Relaxed point defects in GeMg6O8 (Fm-3m)

Each is one defect in a periodic cell, named by the atoms that it adds and removes. Nearby atoms may have rearranged, and its site needn't be the most stable one. Unless it was free, the lattice is the bulk crystal's, which may come from another functional.

O in place of one Mg atom (Ge6Mg35O49, charge -4), loosely relaxed in r2SCAN:
90
Lattice="8.3862 4.1931 -4.1931 4.1931 -8.3862 -4.1931 -4.1931 -4.1931 -8.3862" pbc="T T T"
Mg 6.725 -8.004 -14.654
O 7.843 -6.302 -14.598
Mg 6.654 -6.3 -12.897
O 4.231 -2.017 -12.665
Ge 4.181 -8.342 -12.622
O 6.136 -8.334 -12.628
O 6.557 -4.22 -12.596
Mg 2.011 -10.471 -12.481
O 2.203 -8.41 -12.544
O 4.023 -6.478 -12.549
Mg 2.014 -6.321 -12.526
O 8.517 -5.997 -12.23
O 4.336 -0.326 -10.782
O 4.235 -8.362 -10.689
O -0.005 -4.156 -10.658
Mg -1.636 -8.786 -10.552
O 8.421 -4.103 -10.558
Mg 4.216 -2.21 -10.58
O 2.333 -10.479 -10.487
Mg 2.051 -8.473 -10.481
Mg 6.292 -8.322 -10.522
Mg 4.203 -6.285 -10.543
O 2.111 -6.21 -10.459
Mg 2.093 -4.187 -10.49
Mg 6.335 -4.219 -10.519
O 2.11 -2.164 -10.499
O 6.29 -2.175 -10.512
O 6.295 -6.268 -10.419
Mg -0.009 -6.175 -10.387
Mg 8.408 -6.188 -10.353
Mg 8.393 -2.084 -10.43
O 4.198 -4.216 -10.316
O 0.157 -8.059 -10.19
Mg 2.019 -10.494 -8.48
Mg 6.217 -2.065 -8.453
Mg 2.102 -2.047 -8.452
Ge 0.078 -8.365 -8.351
O 8.385 -6.451 -8.356
Mg -2.07 -6.342 -8.418
Mg 2.086 -6.291 -8.387
Mg 6.281 -6.278 -8.384
O 4.185 -6.109 -8.411
Ge -4.117 -4.226 -8.417
O -2.2 -4.223 -8.425
O 2.276 -4.184 -8.388
Ge 4.178 -4.196 -8.398
O 6.072 -4.189 -8.38
O 10.742 -4.201 -8.368
O 4.165 -2.285 -8.406
O 0.045 -1.884 -8.405
O 8.215 -1.887 -8.435
O 6.391 0.029 -8.429
O 1.998 -8.352 -8.344
O 0.028 -6.391 -8.281
Ge 8.368 -0.031 -8.35
O 4.161 -4.2 -6.484
O 8.188 0.025 -6.5
Mg 4.186 -6.377 -6.384
O 6.287 -6.307 -6.353
Mg 2.128 -8.384 -6.255
O 2.125 -6.289 -6.304
Mg 8.398 -6.22 -6.288
Mg 2.094 -4.24 -6.257
Mg 6.202 -4.237 -6.252
Mg -2.149 -4.111 -6.299
Mg 0.067 -2.095 -6.293
O 2.119 -2.086 -6.295
Mg 4.143 -2.088 -6.293
O 6.132 -2.093 -6.29
Mg 8.088 -2.077 -6.286
O 9.851 -2.114 -6.35
Mg 6.205 0.068 -6.326
Mg 8.408 2.021 -6.298
O 4.217 -8.489 -6.187
O 6.291 2.116 -6.206
O 0.041 -4.195 -6.085
O 8.189 -4.226 -6.088
O 4.16 0.023 -6.094
O 4.294 -6.577 -4.489
O 1.947 -4.236 -4.161
O 0.042 -2.305 -4.189
O 4.163 -1.897 -4.181
O 2.274 0.012 -4.201
Ge 4.175 0.016 -4.183
O 6.07 -0.004 -4.195
Mg 6.335 2.128 -4.16
Mg 2.096 -2.135 -4.128
Mg 2.348 -6.308 -3.976
O 2.134 -2.041 -2.099
Mg 2.085 0.01 -2.095

O in place of one Mg atom (Ge6Mg35O49, charge +1, atomic moments summing to 0.9 μB), loosely relaxed in r2SCAN:
90
Lattice="8.3862 4.1931 -4.1931 4.1931 -8.3862 -4.1931 -4.1931 -4.1931 -8.3862" pbc="T T T"
Mg 4.165 -10.492 -14.655
Mg 6.177 -8.357 -14.677
O 6.119 -6.303 -14.671
O 8.385 -6.785 -14.179
O 8.382 -6.461 -12.771
O 2.24 -8.396 -12.58
Ge 4.153 -8.41 -12.566
O 6.07 -8.378 -12.595
O 4.14 -6.487 -12.572
Mg 6.177 -6.291 -12.615
O 6.502 -4.23 -12.59
Mg 2.02 -10.456 -12.536
O 4.189 -1.83 -12.497
O 8.382 -4.289 -10.76
O 4.189 -8.386 -10.661
O 0 -4.184 -10.659
O 2.259 -10.494 -10.481
Mg -2.032 -8.443 -10.514
Mg 2.02 -8.439 -10.519
Mg 6.292 -8.387 -10.502
O 2.08 -6.289 -10.472
Mg 4.165 -6.321 -10.482
O 6.314 -6.302 -10.515
Mg -0.004 -6.246 -10.494
Mg 2.088 -4.207 -10.484
Mg 6.292 -4.231 -10.493
Mg 4.193 -2.224 -10.476
O 2.125 -2.071 -10.481
O 6.274 -2.088 -10.493
Mg 8.386 -6.315 -10.381
O -0.012 -8.263 -10.275
O 4.198 -4.224 -10.322
O 4.19 0.232 -10.226
O 1.861 -8.434 -8.411
Ge -0.01 -8.242 -8.449
O 8.392 -6.462 -8.371
Mg -2.109 -6.26 -8.378
Mg 2.105 -6.268 -8.402
Mg 6.283 -6.298 -8.386
O 4.193 -6.123 -8.404
O 2.287 -4.19 -8.401
Ge 4.196 -4.207 -8.396
O 6.108 -4.204 -8.409
O 10.702 -4.193 -8.351
O 4.201 -2.291 -8.415
Mg 2.1 -2.087 -8.396
Mg 6.286 -2.093 -8.395
O -0.003 -1.929 -8.397
O 8.384 -1.929 -8.4
O 6.505 0.009 -8.402
O -0.011 -6.395 -8.343
O -2.339 -4.18 -8.341
O 4.192 -4.199 -6.492
O 8.385 0.003 -6.468
Mg 2.079 -8.404 -6.336
Mg 0.021 -6.273 -6.266
O 2.091 -6.33 -6.313
Mg 4.189 -6.286 -6.346
O 6.273 -6.313 -6.301
Mg -1.99 -4.156 -6.296
Mg 2.115 -4.204 -6.297
Mg 6.268 -4.211 -6.291
Mg 0.069 -2.09 -6.305
O 2.121 -2.096 -6.301
Mg 4.195 -2.093 -6.303
O 6.267 -2.097 -6.299
Mg 8.313 -2.099 -6.297
Mg 6.287 -0.002 -6.302
O 6.28 2.098 -6.304
O 4.183 -8.441 -6.205
O 0.048 -4.204 -6.106
O 8.334 -4.21 -6.103
O 4.201 0.015 -6.106
Ge 4.183 -8.338 -4.367
O 4.182 -6.512 -4.327
Ge 0.034 -4.211 -4.187
O 1.944 -4.203 -4.194
O 0.049 -2.292 -4.193
Mg -1.99 -2.095 -4.239
Mg 2.117 -2.101 -4.194
Mg 6.268 -2.105 -4.184
O 4.193 -1.906 -4.197
O 2.289 0.004 -4.207
Ge 4.198 -0.002 -4.19
O 6.11 0.013 -4.192
Mg 6.29 2.097 -4.167
Mg 2.162 -6.269 -4.146
Mg 0.022 -2.135 -2.126
O 2.091 -2.08 -2.068
Mg 2.109 0.005 -2.133

O in place of one Mg atom (Ge6Mg35O49, charge -1, atomic moments summing to 0.9 μB), loosely relaxed in r2SCAN:
90
Lattice="8.3862 4.1931 -4.1931 4.1931 -8.3862 -4.1931 -4.1931 -4.1931 -8.3862" pbc="T T T"
Mg 6.157 -8.287 -14.679
O 6.109 -6.268 -14.689
Mg 6.343 -6.288 -12.658
Mg 10.39 -6.313 -12.674
O 2.231 -8.379 -12.581
Ge 4.141 -8.379 -12.559
O 4.145 -6.468 -12.572
O 6.46 -4.178 -12.582
O 4.204 -1.875 -12.587
Mg 2.01 -10.457 -12.513
O 6.03 -8.381 -12.544
O 8.373 -6.047 -12.447
O 4.17 -8.366 -10.652
O 0.001 -4.167 -10.668
O 4.47 -0.16 -10.673
O 8.4 -4.163 -10.643
O 2.24 -10.503 -10.499
Mg 1.997 -8.459 -10.495
Mg -2.017 -8.444 -10.5
Mg 6.275 -8.357 -10.485
Mg -0.001 -6.259 -10.466
O 2.09 -6.257 -10.487
Mg 4.179 -6.295 -10.5
O 6.279 -6.28 -10.473
Mg 8.387 -6.255 -10.46
Mg 2.086 -4.185 -10.486
Mg 6.321 -4.205 -10.503
Mg 4.224 -2.207 -10.527
O 2.119 -2.052 -10.491
O 6.316 -2.116 -10.5
O -0.01 -8.251 -10.28
O 4.193 -4.204 -10.321
O 3.847 0.389 -9.593
Ge -0.001 -8.383 -8.421
O 1.918 -8.38 -8.399
O 0.004 -6.433 -8.356
O 8.389 -6.45 -8.379
Mg -2.077 -6.295 -8.404
Mg 2.085 -6.293 -8.406
Mg 6.287 -6.274 -8.396
O 4.188 -6.094 -8.402
O -2.287 -4.195 -8.414
O 2.279 -4.174 -8.402
Ge 4.191 -4.184 -8.399
O 6.102 -4.182 -8.398
O 4.197 -2.272 -8.417
Mg 2.09 -2.069 -8.401
Mg 6.298 -2.078 -8.415
O -0.011 -1.906 -8.4
O 8.383 -1.901 -8.398
O 6.495 0.003 -8.413
O 10.701 -4.182 -8.348
O 4.191 -4.175 -6.487
O 8.369 0.029 -6.475
Mg 2.085 -8.385 -6.336
Mg 0.034 -6.305 -6.277
O 2.115 -6.291 -6.305
Mg 4.189 -6.284 -6.339
O 6.28 -6.285 -6.314
Mg 8.362 -6.276 -6.274
Mg -1.923 -4.151 -6.34
Mg 2.113 -4.194 -6.295
Mg 6.268 -4.189 -6.292
Mg 0.031 -2.063 -6.281
O 2.116 -2.078 -6.3
Mg 4.193 -2.071 -6.308
O 6.266 -2.077 -6.3
Mg 8.337 -2.052 -6.282
Mg 6.283 0.031 -6.314
O 6.294 2.11 -6.279
O 4.187 -8.414 -6.2
O 0.071 -4.201 -6.116
O 8.324 -4.192 -6.105
O 4.192 0.023 -6.114
Ge 4.198 -8.348 -4.332
O 4.195 -6.508 -4.325
Ge 0.024 -4.187 -4.189
O 1.944 -4.181 -4.198
O 0.028 -2.281 -4.201
Mg 2.109 -2.095 -4.189
Mg 6.269 -2.087 -4.182
O 4.193 -1.89 -4.203
O 2.284 0.018 -4.202
Ge 4.197 0.02 -4.203
O 6.11 0.026 -4.197
Mg 6.296 2.12 -4.193
Mg 2.18 -6.249 -4.125
Mg 0.002 -2.109 -2.14
O 2.097 -2.068 -2.105
Mg 2.106 0.013 -2.122

O in place of one Mg atom (Ge6Mg35O49, charge -3, atomic moments summing to 0.9 μB), loosely relaxed in r2SCAN:
90
Lattice="8.3862 4.1931 -4.1931 4.1931 -8.3862 -4.1931 -4.1931 -4.1931 -8.3862" pbc="T T T"
Mg 4.215 -10.43 -14.663
Mg 6.594 -8.087 -14.625
O 7.525 -6.368 -14.109
O 4.232 -1.995 -12.654
Ge 4.194 -8.377 -12.597
O 6.116 -8.372 -12.566
O 4.178 -6.467 -12.571
O 6.535 -4.215 -12.558
Mg 1.991 -10.463 -12.497
O 2.249 -8.373 -12.55
Mg 2.077 -6.293 -12.546
Mg 6.463 -6.3 -12.519
O 8.563 -6.002 -12.217
O 4.276 -0.235 -10.772
O 4.217 -8.359 -10.671
O 0.01 -4.175 -10.66
Mg -1.738 -8.805 -10.566
O 8.42 -4.09 -10.572
Mg 4.215 -2.159 -10.566
O 2.256 -10.468 -10.485
Mg 2.061 -8.448 -10.47
Mg 6.293 -8.373 -10.473
Mg 4.2 -6.284 -10.501
O 2.127 -6.234 -10.478
Mg 2.101 -4.184 -10.483
Mg 6.344 -4.175 -10.483
O 2.115 -2.138 -10.489
O 6.279 -2.128 -10.521
O 6.304 -6.274 -10.432
Mg -0.005 -6.24 -10.428
Mg 8.449 -6.194 -10.341
O 4.21 -4.202 -10.305
O 0.113 -8.174 -10.231
O 8.244 -1.881 -8.515
Mg 2.068 -10.485 -8.446
Ge 0.064 -8.392 -8.367
O 1.999 -8.339 -8.37
O 8.395 -6.457 -8.35
Mg -2.088 -6.335 -8.431
Mg 2.093 -6.289 -8.398
Mg 6.292 -6.281 -8.369
O 4.201 -6.1 -8.397
O -2.235 -4.194 -8.427
O 2.291 -4.179 -8.392
Ge 4.199 -4.186 -8.391
O 6.102 -4.183 -8.38
O 10.716 -4.24 -8.443
O 4.186 -2.277 -8.396
Mg 2.108 -2.057 -8.43
Mg 6.245 -2.053 -8.449
O 0.024 -1.903 -8.392
O 6.419 0.028 -8.419
Ge 8.376 -0.016 -8.391
O 0.018 -6.418 -8.343
O 9.977 -2.161 -6.7
O 4.183 -4.189 -6.48
O 8.285 -0.01 -6.514
Mg 2.139 -8.416 -6.317
O 2.111 -6.277 -6.339
Mg 4.199 -6.339 -6.337
O 6.287 -6.288 -6.314
Mg -0.029 -6.246 -6.322
Mg 2.09 -4.194 -6.296
Mg 6.251 -4.212 -6.264
Mg -2.166 -4.114 -6.307
Mg 0.028 -2.096 -6.298
O 2.12 -2.083 -6.296
Mg 4.179 -2.085 -6.286
O 6.215 -2.09 -6.288
Mg 8.215 -2.095 -6.306
Mg 6.257 0.051 -6.321
Mg 8.433 2.024 -6.295
O 4.226 -8.441 -6.176
O 6.337 2.092 -6.225
O 0.02 -4.17 -6.132
O 8.274 -4.211 -6.08
O 4.185 0.021 -6.087
O 4.188 -6.526 -4.37
Mg 2.105 -6.361 -4.306
O 1.93 -4.212 -4.229
O 0.03 -2.29 -4.196
O 4.191 -1.903 -4.184
O 2.288 0.01 -4.193
Ge 4.197 0.008 -4.181
O 6.102 -0.002 -4.189
Mg 6.348 2.118 -4.17
Mg 2.103 -2.139 -4.147
O 2.133 -2.059 -2.111
Mg 2.098 0.005 -2.088
Ge 0.038 -0.012 -0.028

O in place of one Ge atom (Ge5Mg36O49, charge -2), loosely relaxed in r2SCAN:
90
Lattice="8.3862 4.1931 -4.1931 4.1931 -8.3862 -4.1931 -4.1931 -4.1931 -8.3862" pbc="T T T"
Mg 8.39 -6.384 -14.71
O 6.284 -6.299 -14.675
Mg 6.284 -4.178 -14.661
Mg 6.396 -8.387 -14.599
Mg 2.032 -10.601 -12.579
O 2.277 -8.385 -12.582
Ge 4.18 -8.395 -12.577
O 4.194 -6.469 -12.578
Mg 6.304 -6.289 -12.579
O 8.381 -6.092 -12.557
O 6.467 -4.192 -12.574
Ge 8.378 -4.191 -12.583
O 4.155 -2.145 -12.581
O 6.089 -8.383 -12.542
O 4.184 -8.385 -10.66
O 0.019 -4.195 -10.683
O 8.4 -4.186 -10.662
Mg 6.208 -0.005 -10.568
O 2.099 -10.478 -10.48
Mg 2.068 -8.411 -10.503
Mg -0.022 -6.276 -10.465
O 2.093 -6.291 -10.488
Mg 4.19 -6.291 -10.484
O 6.29 -6.287 -10.478
Mg 8.4 -6.267 -10.471
Mg 2.109 -4.19 -10.482
Mg 6.28 -4.174 -10.494
Mg -0.006 -2.104 -10.473
O 2.092 -2.093 -10.484
O 6.297 -2.111 -10.472
Mg 4.204 -1.999 -10.514
O -0.015 -8.385 -10.3
O 4.19 -4.19 -10.299
O 4.204 0 -10.222
O 1.9 -8.39 -8.423
O 0.014 -6.482 -8.387
O 8.402 -6.469 -8.389
Mg 2.105 -6.3 -8.387
Mg 6.277 -6.305 -8.372
Mg -2.152 -6.181 -8.385
O 4.19 -6.092 -8.408
O -2.06 -4.197 -8.387
O 2.275 -4.196 -8.385
Ge 4.201 -4.196 -8.387
O 6.12 -4.195 -8.385
O 10.468 -4.196 -8.391
O 11.932 -4.219 -8.372
O 4.19 -2.299 -8.364
Mg 2.106 -2.098 -8.384
Mg 6.28 -2.083 -8.401
O 0.015 -1.906 -8.383
O 8.401 -1.923 -8.387
O 6.491 -0.01 -8.367
Mg 6.281 2.076 -8.404
O 4.204 -8.385 -6.541
O 4.191 -4.2 -6.475
O 8.394 -0.007 -6.471
Mg 2.204 -8.386 -6.374
Mg 4.199 -6.391 -6.253
Mg -0.001 -6.286 -6.298
O 2.096 -6.296 -6.291
O 6.301 -6.28 -6.3
Mg 2.107 -4.203 -6.283
Mg 6.279 -4.216 -6.278
Mg -0.022 -2.122 -6.305
O 2.097 -2.098 -6.289
Mg 4.194 -2.103 -6.284
O 6.293 -2.106 -6.289
Mg 8.401 -2.113 -6.304
Mg 2.096 -0.001 -6.284
Mg 6.313 0.003 -6.291
O 6.287 2.101 -6.288
O 0.016 -4.204 -6.096
O 8.402 -4.194 -6.103
O 4.206 -0.001 -6.114
Mg 2.149 -6.226 -4.194
O 4.157 -6.247 -4.192
Ge -0.001 -4.192 -4.192
O 1.915 -4.171 -4.189
O -0.006 -2.294 -4.214
Mg 2.072 -2.074 -4.177
Mg 6.288 -2.106 -4.194
O 4.193 -1.921 -4.197
O 2.299 0.003 -4.216
Ge 4.187 -0.001 -4.193
O 6.106 -0.025 -4.199
Mg 6.337 2.038 -4.194
O 2.1 -2.102 -2.104
Mg 0.006 -1.996 -2.073
Mg 2.009 0 -2.009

O in place of one Ge atom (Ge5Mg36O49, charge -4), loosely relaxed in r2SCAN:
90
Lattice="8.3862 4.1931 -4.1931 4.1931 -8.3862 -4.1931 -4.1931 -4.1931 -8.3862" pbc="T T T"
Mg 6.414 -8.384 -14.829
O 6.31 -6.25 -14.654
Mg 6.284 -4.173 -14.639
Mg 2.006 -10.598 -12.573
O 2.303 -8.365 -12.56
Ge 4.21 -8.394 -12.578
O 6.114 -8.378 -12.552
O 4.217 -6.466 -12.573
Mg 2.121 -6.305 -12.581
Mg 6.347 -6.31 -12.608
O 8.411 -6.102 -12.563
O 6.503 -4.213 -12.573
O 4.263 -2.309 -12.583
O 4.209 -8.381 -10.651
O 0.036 -4.209 -10.682
O 8.392 -4.2 -10.682
Mg 0.024 -10.589 -10.572
Mg 4.216 -1.976 -10.609
O 2.129 -10.462 -10.473
Mg 2.08 -8.411 -10.494
O 2.118 -6.294 -10.478
Mg 4.216 -6.294 -10.483
O 6.313 -6.298 -10.476
Mg 8.435 -6.261 -10.462
Mg 2.124 -4.202 -10.467
Mg 6.287 -4.172 -10.513
Mg 0.022 -2.099 -10.481
O 2.093 -2.138 -10.473
O 6.316 -2.113 -10.467
Mg -0.003 -6.279 -10.446
Mg 8.413 -2.113 -10.448
O 0.015 -8.364 -10.287
O 4.205 -4.217 -10.286
O 4.207 0.001 -10.338
Ge 0.018 -8.389 -8.381
O 1.929 -8.393 -8.396
O 0.039 -6.48 -8.373
O 8.418 -6.508 -8.392
Mg 2.134 -6.326 -8.354
Mg 6.293 -6.313 -8.367
Mg -2.157 -6.19 -8.377
O 4.214 -6.098 -8.4
O 11.003 -4.536 -8.432
O -1.97 -4.195 -8.384
O 2.288 -4.197 -8.384
Ge 4.213 -4.197 -8.387
O 6.13 -4.197 -8.386
O 4.203 -2.295 -8.373
Mg 2.137 -2.066 -8.415
Mg 6.266 -2.056 -8.417
O 0.035 -1.905 -8.376
O 8.307 -1.834 -8.391
O 6.467 0.03 -8.382
O 9.712 -3.747 -8.324
O 4.235 -8.385 -6.461
O 4.207 -4.183 -6.483
O 8.399 -0.006 -6.484
Mg -2.188 -4.19 -6.39
Mg 8.439 -2.139 -6.357
O 2.122 -6.263 -6.299
O 6.332 -6.276 -6.308
Mg 2.112 -4.198 -6.288
Mg 6.286 -4.217 -6.267
Mg -0.007 -2.125 -6.317
O 2.118 -2.093 -6.296
Mg 4.206 -2.108 -6.287
O 6.297 -2.107 -6.29
Mg 2.117 -0.004 -6.294
Mg 6.331 -0.003 -6.312
O 6.293 2.05 -6.305
Mg 2.233 -8.394 -6.198
Mg 4.219 -6.412 -6.183
O 0.029 -4.182 -6.106
O 8.37 -4.2 -6.065
O 4.217 -0.019 -6.117
Mg 2.245 -6.191 -4.191
O 4.215 -6.159 -4.192
Ge -0.01 -4.163 -4.197
O 1.917 -4.152 -4.191
O 0.008 -2.271 -4.218
Mg -2.088 -2.096 -4.192
Mg 2.073 -2.075 -4.167
O 4.204 -1.937 -4.198
O 6.119 -0.065 -4.202
O 2.313 -0.009 -4.223
Ge 4.204 -0.017 -4.191
Mg 6.473 1.944 -4.199
O 2.138 -2.103 -2.111
Mg 0.025 -1.982 -1.985
Mg 2.012 -0.004 -1.979

O in place of one Ge atom (Ge5Mg36O49, charge -6), loosely relaxed in r2SCAN:
90
Lattice="8.3862 4.1931 -4.1931 4.1931 -8.3862 -4.1931 -4.1931 -4.1931 -8.3862" pbc="T T T"
Mg 6.824 -8.358 -14.943
Mg 4.195 -10.463 -14.658
O 6.297 -6.25 -14.641
Mg 1.572 -10.746 -12.554
Ge 4.195 -8.41 -12.604
O 4.201 -6.447 -12.587
Mg 6.286 -6.322 -12.608
O 6.482 -4.212 -12.581
O 4.188 -2.194 -12.57
O 2.324 -8.316 -12.533
O 6.065 -8.339 -12.511
O 8.394 -6.077 -12.54
O 0.002 -11.678 -11.678
O 0.013 -4.223 -10.714
O 8.373 -4.194 -10.67
Mg 5.764 0.015 -10.697
O 4.188 -8.391 -10.641
Mg 4.192 -2.197 -10.565
Mg 2.105 -8.41 -10.516
Mg -0.03 -6.28 -10.473
O 2.085 -6.298 -10.502
Mg 4.195 -6.324 -10.519
O 6.304 -6.308 -10.493
Mg 8.418 -6.279 -10.476
Mg 2.081 -4.202 -10.507
Mg 6.304 -4.196 -10.501
O 2.077 -2.172 -10.526
O 6.295 -2.159 -10.513
Mg 0.001 -10.355 -10.371
O 2.091 -10.443 -10.447
O 4.193 -4.267 -10.352
O -0.005 -8.341 -10.273
O 4.17 -0.456 -9.697
O 4.195 -6.159 -8.461
Mg 2.207 -1.985 -8.478
Mg 6.194 -1.995 -8.461
Ge 0 -8.357 -8.359
O 1.905 -8.386 -8.406
O 0.016 -6.475 -8.387
O 8.376 -6.518 -8.418
Mg 2.085 -6.308 -8.389
Mg 6.307 -6.314 -8.396
Mg -2.178 -6.201 -8.384
Ge 4.194 -4.251 -8.443
O 6.121 -4.255 -8.442
O -1.911 -4.242 -8.427
O 2.267 -4.249 -8.448
O 10.301 -4.232 -8.436
O 4.198 -2.423 -8.369
O 0.105 -1.901 -8.403
O 8.28 -1.901 -8.405
O 6.505 0.046 -8.335
O 4.19 -4.178 -6.614
O 8.388 -0.026 -6.466
O 4.201 -8.375 -6.388
Mg 4.198 -6.369 -6.386
O 2.094 -6.318 -6.35
O 6.312 -6.331 -6.364
Mg -0.045 -2.219 -6.404
Mg 8.433 -2.211 -6.415
Mg 0.001 -6.253 -6.256
O 2.13 -2.104 -6.304
Mg 4.194 -2.131 -6.324
O 6.257 -2.109 -6.298
Mg 2.076 -0.029 -6.297
Mg 6.346 -0.001 -6.285
Mg 10.434 0 -6.297
O 6.281 2.078 -6.304
Mg 2.18 -8.383 -6.201
Mg 2.19 -4.264 -6.193
Mg 6.181 -4.282 -6.179
O 0.106 -4.21 -6.098
O 8.282 -4.209 -6.095
O 4.201 -0.019 -6.138
O 4.221 -5.502 -4.64
Mg 2.62 -6.499 -4.179
Ge 0.002 -4.204 -4.208
O -0.001 -2.27 -4.22
Mg -2.049 -2.103 -4.197
Mg 2.042 -2.091 -4.196
Mg 6.312 -2.102 -4.224
O 4.187 -1.942 -4.213
O 2.29 -0.026 -4.239
Ge 4.193 -0.022 -4.218
O 6.097 -0.045 -4.22
Mg 6.365 2.189 -4.202
O 1.885 -4.141 -4.149
O 2.106 -2.109 -2.116
Mg 0 -1.991 -1.993
Mg 2.023 -0.007 -2.006

O in place of one Ge atom (Ge5Mg36O49, charge -1, atomic moments summing to 0.9 μB), loosely relaxed in r2SCAN:
90
Lattice="8.3862 4.1931 -4.1931 4.1931 -8.3862 -4.1931 -4.1931 -4.1931 -8.3862" pbc="T T T"
O 6.281 -6.293 -14.683
Mg 6.276 -4.176 -14.657
Mg 6.305 -8.389 -14.629
Mg 2.041 -10.566 -12.582
O 2.289 -8.378 -12.587
Ge 4.186 -8.391 -12.58
O 6.111 -8.38 -12.57
O 4.2 -6.474 -12.583
Mg 6.299 -6.286 -12.581
O 8.387 -6.113 -12.582
O 6.478 -4.204 -12.57
Ge 8.378 -4.194 -12.583
O 4.18 -2.274 -12.579
O 4.191 -8.384 -10.662
O 0.008 -4.198 -10.671
O 8.399 -4.2 -10.653
Mg -0.001 -10.479 -10.556
Mg 4.194 -2.1 -10.556
O 4.136 -0.001 -10.629
O 2.09 -10.479 -10.481
Mg 2.08 -8.397 -10.499
Mg 6.283 -8.387 -10.476
Mg -0.02 -6.283 -10.463
O 2.093 -6.296 -10.483
Mg 4.189 -6.297 -10.478
O 6.287 -6.293 -10.476
Mg 8.386 -6.289 -10.472
Mg 2.093 -4.205 -10.481
Mg 6.281 -4.189 -10.492
Mg -0.009 -2.11 -10.476
O 2.089 -2.099 -10.49
O 6.285 -2.107 -10.475
O -0.007 -8.375 -10.295
O 4.184 -4.215 -10.29
O 1.914 -8.395 -8.396
O 0.012 -6.486 -8.375
O 8.399 -6.472 -8.384
Mg 2.099 -6.295 -8.382
Mg 6.277 -6.301 -8.37
Mg -2.153 -6.207 -8.383
O 4.185 -6.112 -8.373
O -2.064 -4.192 -8.384
O 2.27 -4.195 -8.386
Ge 4.19 -4.196 -8.386
O 6.106 -4.196 -8.386
O 10.715 -4.196 -8.381
O 12.221 -4.195 -8.37
O 4.184 -2.278 -8.4
Mg 2.099 -2.099 -8.389
Mg 6.277 -2.091 -8.405
O 0.014 -1.9 -8.39
O 8.397 -1.922 -8.393
O 6.458 -0.008 -8.401
Ge 8.372 0.005 -8.39
Mg 6.28 2.08 -8.401
O 4.185 -4.178 -6.483
O 8.372 -0.017 -6.484
Mg -2.119 -4.195 -6.404
Mg 2.119 -8.39 -6.34
Mg -0.008 -6.282 -6.295
O 2.089 -6.292 -6.281
O 6.289 -6.283 -6.299
Mg 2.094 -4.184 -6.287
Mg 6.281 -4.203 -6.282
Mg -0.018 -2.105 -6.302
O 2.089 -2.09 -6.29
Mg 4.185 -2.098 -6.289
O 6.283 -2.103 -6.297
Mg 8.386 -2.103 -6.305
Mg 6.286 -0.01 -6.298
O 6.276 2.092 -6.282
O 4.139 -8.388 -6.159
Mg 4.193 -6.299 -6.219
Mg 8.381 2.103 -6.221
O 0.008 -4.19 -6.098
O 8.401 -4.193 -6.121
O 4.185 -0.004 -6.106
Mg 2.162 -6.203 -4.194
O 4.183 -6.117 -4.195
O 1.898 -4.161 -4.187
O -0.02 -2.273 -4.188
Mg 2.07 -2.08 -4.174
Mg 6.282 -2.107 -4.195
O 4.178 -1.921 -4.192
O 2.27 0.004 -4.182
Ge 4.179 -0.006 -4.184
O 6.092 -0.038 -4.199
Mg 6.354 2.009 -4.193
O 2.086 -2.098 -2.098
Mg 2.063 0 -1.98

O in place of one Ge atom (Ge5Mg36O49, charge -3, atomic moments summing to 0.9 μB), loosely relaxed in r2SCAN:
90
Lattice="8.3862 4.1931 -4.1931 4.1931 -8.3862 -4.1931 -4.1931 -4.1931 -8.3862" pbc="T T T"
Mg 6.417 -8.395 -14.672
O 6.295 -6.307 -14.687
Mg 2.026 -10.594 -12.579
O 2.3 -8.368 -12.567
Ge 4.201 -8.392 -12.575
O 6.113 -8.381 -12.556
O 4.213 -6.463 -12.573
Mg 2.112 -6.294 -12.579
Mg 6.329 -6.3 -12.594
O 8.402 -6.103 -12.566
O 6.484 -4.213 -12.592
O 4.216 -2.255 -12.574
O 4.202 -8.382 -10.654
O 0.031 -4.199 -10.68
O 8.375 -4.191 -10.692
Mg 0.025 -10.577 -10.57
Mg 4.223 -2.004 -10.566
O 2.125 -10.469 -10.475
Mg -2.09 -8.379 -10.475
Mg 2.076 -8.409 -10.5
Mg -0.006 -6.273 -10.457
O 2.112 -6.288 -10.486
Mg 4.206 -6.291 -10.481
O 6.299 -6.294 -10.478
Mg 8.414 -6.257 -10.46
Mg 2.122 -4.186 -10.489
Mg 6.283 -4.176 -10.512
Mg 0.007 -2.095 -10.485
O 2.097 -2.096 -10.486
O 6.314 -2.113 -10.47
Mg 8.395 -2.103 -10.479
O 0.004 -8.375 -10.297
O 4.201 -4.202 -10.29
O 4.226 -0.008 -10.31
Ge 0.005 -8.388 -8.394
O 1.919 -8.391 -8.406
O 0.029 -6.479 -8.385
O 8.388 -6.499 -8.39
Mg 2.122 -6.311 -8.375
Mg 6.284 -6.315 -8.367
Mg -2.157 -6.188 -8.387
O 4.204 -6.095 -8.397
O -2.002 -4.195 -8.386
O 2.28 -4.195 -8.386
Ge 4.208 -4.194 -8.386
O 6.127 -4.196 -8.385
O 9.825 -4.163 -8.416
O 4.201 -2.293 -8.375
Mg 2.122 -2.089 -8.396
Mg 6.283 -2.069 -8.405
O 0.03 -1.904 -8.382
O 8.379 -1.892 -8.388
O 6.488 0.011 -8.363
O 11.296 -4.245 -8.344
O 4.224 -8.382 -6.458
O 4.205 -4.188 -6.483
O 8.404 -0.013 -6.477
Mg -2.16 -4.194 -6.388
Mg 2.224 -8.383 -6.299
O 2.106 -6.295 -6.286
O 6.321 -6.276 -6.304
Mg 2.122 -4.205 -6.273
Mg 6.284 -4.215 -6.267
Mg -0.006 -2.125 -6.309
O 2.112 -2.096 -6.293
Mg 4.206 -2.101 -6.29
O 6.299 -2.103 -6.287
Mg 8.414 -2.123 -6.322
Mg 2.111 -0.001 -6.289
Mg 6.331 0.012 -6.282
O 6.295 2.105 -6.273
Mg 4.219 -6.39 -6.202
O 0.03 -4.197 -6.102
O 8.383 -4.192 -6.078
O 4.216 -0.008 -6.12
Mg 2.211 -6.274 -4.198
O 4.214 -6.144 -4.199
Ge 0.004 -4.188 -4.194
O 1.92 -4.175 -4.189
O 0.006 -2.287 -4.208
Mg -2.09 -2.104 -4.202
Mg 2.078 -2.079 -4.173
O 4.205 -1.924 -4.199
O 2.303 -0.013 -4.218
Ge 4.199 -0.003 -4.192
O 6.114 -0.026 -4.2
Mg 6.405 2.08 -4.186
O 2.126 -2.107 -2.11
Mg 0.025 -1.999 -2.016
Mg 2.022 -0.001 -1.991
